Relaxed surfaces of FeCo3Ti2Sn2 (Pn-3m)

Miller indices refer to the conventional cell with roughly a = 6.0 Å. A slab's termination, or an adsorbate's site, needn't be the most stable one. Unless it was free, the lattice is the bulk crystal's, which may come from another functional.

A (110) slab (18 Co, 6 Fe, 12 Sn and 12 Ti atoms, net moment 17 μB), relaxed in r2SCAN with the first 16 atoms held:
48
Lattice="6.0664 0 0 0 8.5792 0 0 0 25.4594" pbc="T T F"
Ti 1.542 4.29 11.64
Ti 1.542 0 11.71
Sn 4.552 0 11.672
Co 0 2.145 11.675
Co 3.033 2.145 11.675
Sn 4.552 4.29 11.678
Co 0 6.434 11.675
Co 3.033 6.434 11.675
Co 0 0 13.82
Fe 3.033 0 13.82
Sn 1.515 2.148 13.82
Ti 4.525 2.109 13.82
Fe 0 4.29 13.82
Co 3.033 4.29 13.82
Sn 1.515 6.431 13.82
Ti 4.525 6.47 13.82
Sn 4.56 0 7.168
Sn 4.571 4.29 7.209
Ti 1.57 0 7.441
Co 3.035 2.12 7.472
Co 6.065 2.128 7.484
Ti 1.562 4.29 7.492
Co 3.035 6.46 7.472
Co 6.065 6.451 7.484
Co 3.055 0 9.489
Fe 6.055 0 9.489
Ti 4.528 2.174 9.499
Co 0 4.29 9.495
Fe 3.024 4.29 9.48
Ti 4.528 6.405 9.499
Sn 1.512 2.131 9.562
Sn 1.512 6.449 9.562
Sn 4.555 0 15.945
Sn 4.54 4.29 15.92
Ti 1.541 0 15.955
Co 0.018 2.155 15.992
Co 3.014 2.15 16.006
Ti 1.529 4.29 16.031
Co 0.018 6.424 15.992
Co 3.014 6.429 16.006
Co 3.044 0 18.047
Ti 4.555 2.158 18.01
Co 6.039 4.29 17.98
Ti 4.555 6.421 18.01
Fe 0.034 0 18.079
Fe 3.036 4.29 18.171
Sn 1.492 2.148 18.327
Sn 1.492 6.431 18.327

A (210) slab (24 Co, 8 Fe, 16 Sn and 16 Ti atoms, net moment 17.2 μB), relaxed in r2SCAN with the first 20 atoms held:
64
Lattice="6.0664 0 0 0 13.5649 0 0 0 25.5557" pbc="T T F"
Sn 1.515 4.745 11.421
Ti 4.525 4.781 11.433
Ti 1.542 11.541 11.389
Sn 4.552 11.529 11.425
Co 0 0 12.101
Co 3.033 0 12.101
Co 0 6.782 12.101
Fe 3.033 6.782 12.101
Ti 1.542 2.024 12.812
Sn 4.552 2.036 12.776
Sn 1.515 8.82 12.78
Ti 4.525 8.784 12.768
Co 0 4.069 13.457
Co 3.033 4.069 13.457
Fe 0 10.852 13.457
Co 3.033 10.852 13.457
Ti 1.542 6.115 14.102
Sn 4.552 6.103 14.138
Sn 1.515 12.884 14.134
Ti 4.525 12.92 14.146
Sn 4.558 12.921 7.264
Ti 1.561 12.928 7.515
Fe 1.463 6.128 7.7
Co 0.009 1.325 8.146
Co 3.023 1.33 8.142
Co 2.834 7.952 8.266
Sn 4.555 3.487 8.545
Sn 1.45 10.092 8.566
Ti 1.511 3.374 8.745
Ti 4.459 10.198 8.762
Fe 3.008 12.164 9.327
Co 0.091 5.387 9.418
Co 2.935 5.465 9.359
Co 0.012 12.185 9.363
Sn 4.618 7.435 9.968
Sn 1.519 0.683 10.127
Ti 4.542 0.679 10.052
Ti 1.493 7.485 10.122
Fe 0.001 2.718 10.727
Co 3.063 2.753 10.699
Co 3.043 9.516 10.716
Co 6.036 9.519 10.732
Co 0.016 1.334 14.839
Co 0.021 8.139 14.849
Fe 3.005 1.332 14.872
Co 3.021 8.134 14.858
Ti 4.541 3.378 15.391
Sn 4.544 10.194 15.435
Sn 1.531 3.416 15.519
Ti 1.535 10.172 15.549
Co 3.11 5.4 16.219
Co 3.042 12.241 16.214
Co 6.05 12.244 16.17
Fe 6.062 5.398 16.291
Ti 1.496 0.735 16.812
Ti 4.576 7.532 16.776
Sn 4.531 0.742 17.01
Sn 1.533 7.421 17.038
Co 5.834 2.947 17.375
Co 3.367 3.16 17.376
Co 6.036 9.57 17.422
Fe 3.064 9.58 17.606
Ti 4.553 11.525 18.078
Sn 1.479 11.597 18.311

A (211) slab (30 Co, 10 Fe, 20 Sn and 20 Ti atoms, net moment 26.2 μB), relaxed in r2SCAN with the first 32 atoms held:
80
Lattice="8.5792 0 0 0 10.5073 0 0 0 25.8447" pbc="T T F"
Ti 2.18 6.115 11.044
Ti 6.399 6.115 11.044
Sn 2.148 0.874 11.063
Sn 6.431 0.874 11.063
Co 2.145 3.502 11.065
Co 6.434 3.502 11.065
Co 2.145 8.756 11.065
Co 6.434 8.756 11.065
Fe 0 1.751 12.303
Co 4.29 1.751 12.303
Sn 0 4.382 12.303
Sn 4.29 4.377 12.307
Fe 0 7.005 12.303
Co 4.29 7.005 12.303
Ti 4.29 9.617 12.344
Ti 0 9.675 12.303
Co 2.145 0 13.541
Co 6.434 0 13.541
Ti 2.109 2.612 13.521
Ti 6.47 2.612 13.521
Co 2.145 5.254 13.541
Co 6.434 5.254 13.541
Sn 2.142 7.879 13.54
Sn 6.437 7.879 13.54
Sn 0 0.874 14.783
Sn 4.29 0.879 14.78
Co 0 3.502 14.78
Fe 4.29 3.502 14.78
Ti 0 6.115 14.821
Ti 4.29 6.173 14.78
Co 0 8.756 14.78
Fe 4.29 8.756 14.78
Sn 0 0.725 7.311
Sn 4.29 0.74 7.257
Fe 0 8.572 7.284
Fe 0 3.311 7.444
Co 4.29 8.684 7.44
Ti 4.29 6.108 7.543
Ti 0 6.158 7.515
Co 4.29 3.288 7.552
Sn 2.127 4.38 8.465
Sn 6.453 4.38 8.465
Co 2.16 7.064 8.52
Co 6.419 7.064 8.52
Co 2.183 1.74 8.556
Co 6.396 1.74 8.556
Ti 2.126 9.59 8.58
Ti 6.453 9.59 8.58
Fe 4.29 0 9.845
Ti 0 2.594 9.85
Ti 4.29 2.622 9.842
Co 0 5.251 9.842
Fe 4.29 5.261 9.756
Sn 0 7.873 9.867
Sn 4.29 7.898 9.875
Co 0 10.488 9.85
Co 2.156 1.761 16.021
Co 6.424 1.761 16.021
Sn 2.145 4.375 15.971
Sn 6.434 4.375 15.971
Co 2.136 6.993 16.047
Co 6.443 6.993 16.047
Ti 2.173 9.648 16.001
Ti 6.407 9.648 16.001
Fe 0 0.013 17.332
Co 4.29 0.066 17.313
Ti 0 2.671 17.287
Ti 4.29 2.655 17.284
Co 4.29 5.239 17.302
Fe 0 5.232 17.368
Sn 0 7.873 17.394
Sn 4.29 7.906 17.367
Co 2.13 8.99 18.215
Co 6.449 8.99 18.215
Ti 2.162 6.153 18.314
Ti 6.417 6.153 18.314
Co 2.146 3.601 18.395
Co 6.433 3.601 18.395
Sn 2.153 1.024 18.601
Sn 6.426 1.024 18.601

A (221) slab (36 Co, 12 Fe, 24 Sn and 24 Ti atoms, net moment 27.6 μB), relaxed in r2SCAN with the first 40 atoms held:
96
Lattice="8.5792 0 0 4.2896 12.8688 0 0 0 27.3133" pbc="T T F"
Co 2.145 5.005 11.394
Co 6.434 5.005 11.394
Co 4.29 11.439 11.394
Fe 8.579 11.439 11.394
Ti 8.579 6.446 11.942
Ti 4.29 6.47 11.875
Sn 6.437 12.867 11.899
Sn 10.721 12.867 11.899
Co 4.29 1.43 12.405
Fe 8.579 1.43 12.405
Co 6.434 7.864 12.405
Co 10.724 7.864 12.405
Ti 2.109 2.836 12.903
Ti 6.47 2.836 12.903
Sn 4.29 9.295 12.914
Sn 8.579 9.297 12.909
Fe 4.29 4.29 13.416
Co 8.579 4.29 13.416
Co 6.434 10.724 13.416
Co 10.724 10.724 13.416
Sn 2.148 5.717 13.921
Sn 6.431 5.717 13.921
Ti 4.29 12.189 13.897
Ti 8.579 12.166 13.964
Co 2.145 0.715 14.427
Co 6.434 0.715 14.427
Co 4.29 7.149 14.427
Fe 8.579 7.149 14.427
Sn 4.29 2.148 14.931
Sn 8.579 2.146 14.936
Ti 6.47 8.556 14.925
Ti 10.689 8.556 14.925
Co 2.145 3.575 15.439
Co 6.434 3.575 15.439
Fe 4.29 10.009 15.439
Co 8.579 10.009 15.439
Ti 8.579 5.04 15.919
Sn 6.431 11.437 15.943
Sn 10.727 11.437 15.943
Ti 4.29 5.016 15.986
Fe 8.579 0.247 7.515
Sn 2.21 1.515 7.818
Sn 6.369 1.515 7.818
Ti 4.29 7.87 8.116
Fe 4.29 3.034 8.267
Co 8.579 2.888 8.408
Co 6.39 9.379 8.597
Co 10.768 9.379 8.597
Sn 4.29 10.803 8.731
Sn 8.579 10.802 8.794
Ti 2.152 4.284 9.003
Ti 6.427 4.284 9.003
Co 4.29 5.666 9.377
Fe 8.579 5.669 9.361
Co 6.435 12.196 9.37
Co 10.724 12.196 9.37
Ti 4.29 0.758 9.784
Sn 6.496 7.119 9.803
Sn 10.663 7.119 9.803
Ti 8.579 0.739 9.945
Fe 4.29 8.557 10.321
Co 2.155 2.166 10.396
Co 6.424 2.166 10.396
Co 8.579 8.632 10.372
Sn 4.29 3.566 10.938
Sn 8.579 3.569 10.924
Ti 6.408 10.004 10.869
Ti 10.75 10.004 10.869
Co 2.147 6.43 16.474
Co 6.432 6.43 16.474
Fe 8.579 12.828 16.489
Co 4.29 12.864 16.458
Ti 2.176 1.387 16.942
Ti 6.403 1.387 16.942
Sn 4.29 7.874 16.882
Sn 8.579 7.973 17.029
Co 4.29 2.841 17.48
Co 6.381 9.331 17.518
Co 10.778 9.331 17.518
Fe 8.579 2.793 17.563
Ti 4.29 10.717 17.913
Ti 8.579 10.731 17.913
Sn 2.083 4.315 18.128
Sn 6.496 4.315 18.128
Co 8.579 5.803 18.216
Co 6.415 12.112 18.426
Co 10.744 12.112 18.426
Fe 4.29 5.735 18.483
Ti 6.41 7.172 18.793
Ti 10.749 7.172 18.793
Sn 8.579 0.586 19.119
Co 2.205 1.962 19.139
Co 6.374 1.962 19.139
Sn 4.29 0.511 19.176
Co 4.29 8.546 19.353
Ti 4.29 3.398 19.688
